Relaxed crystal structures

Cu3Mg2TaO6 (P63/mcm), relaxed in r2SCAN+U:
{"group": "P6_3/mcm", "cell": {"a": 5.331, "c": 11.514}, "sites": [["Ta", "2b", 0, 0, 0], ["Mg", "4d", "1/3", "2/3", 0], ["Cu", "6g", 0.3325, 0, 0.25], ["O", "12k", 0.3201, 0, 0.0895]]}

Cu3Ga2CrO6 (P63/mcm), relaxed in r2SCAN+U:
{"group": "P6_3/mcm", "cell": {"a": 5.15, "c": 11.452}, "sites": [["Cr", "2b", 0, 0, 0], ["Ga", "4d", "1/3", "2/3", 0], ["Cu", "6g", 0.3311, 0, 0.25], ["O", "12k", 0.3349, 0, 0.0877]]}

Cu3Ga2RhO6 (P63/mcm), relaxed in r2SCAN+U:
{"group": "P6_3/mcm", "cell": {"a": 5.201, "c": 11.461}, "sites": [["Rh", "2b", 0, 0, 0], ["Ga", "4d", "1/3", "2/3", 0], ["Cu", "6g", 0.3317, 0, 0.25], ["O", "12k", 0.3415, 0, 0.088]]}

Cu3Ga2VO6 (P63/mcm), relaxed in r2SCAN+U:
{"group": "P6_3/mcm", "cell": {"a": 5.195, "c": 11.43}, "sites": [["V", "2b", 0, 0, 0], ["Ga", "4d", "1/3", "2/3", 0], ["Cu", "6g", 0.3371, 0, 0.25], ["O", "12k", 0.3396, 0, 0.0876]]}

Cu3In2CrO6 (P63/mcm), relaxed in r2SCAN+U:
{"group": "P6_3/mcm", "cell": {"a": 5.544, "c": 11.532}, "sites": [["Cr", "2b", 0, 0, 0], ["In", "4d", "1/3", "2/3", 0], ["Cu", "6g", 0.2995, 0, 0.25], ["O", "12k", 0.3112, 0, 0.0899]]}

Cu3Ga2VO6 (Cmcm), relaxed in r2SCAN+U:
{"group": "Cmcm", "cell": {"a": 2.971, "b": 15.688, "c": 11.439}, "sites": [["V", "4a", 0, 0, 0], ["Ga", "8f", 0, 0.3319, -0.0017], ["Cu", "4c", 0, 0.1135, 0.25], ["Cu", "4c", 0, 0.4454, 0.25], ["Cu", "4c", 0, 0.7786, 0.25], ["O", "8f", 0, 0.1144, 0.0884], ["O", "8f", 0, 0.4422, 0.0869], ["O", "8f", 0, 0.7784, 0.0877]]}

Cu3Ga2VO6 (C2/m), relaxed in r2SCAN+U:
{"group": "C2/m", "cell": {"a": 5.195, "b": 8.998, "c": 5.971, "beta": 106.87}, "sites": [["V", "2a", 0, 0, 0], ["Ga", "4g", 0, 0.3333, 0], ["Cu", "2d", 0, 0.5, 0.5], ["Cu", "4h", 0, 0.1685, 0.5], ["O", "4i", 0.3982, 0, 0.1752], ["O", "8j", 0.8885, 0.1698, 0.1751]]}
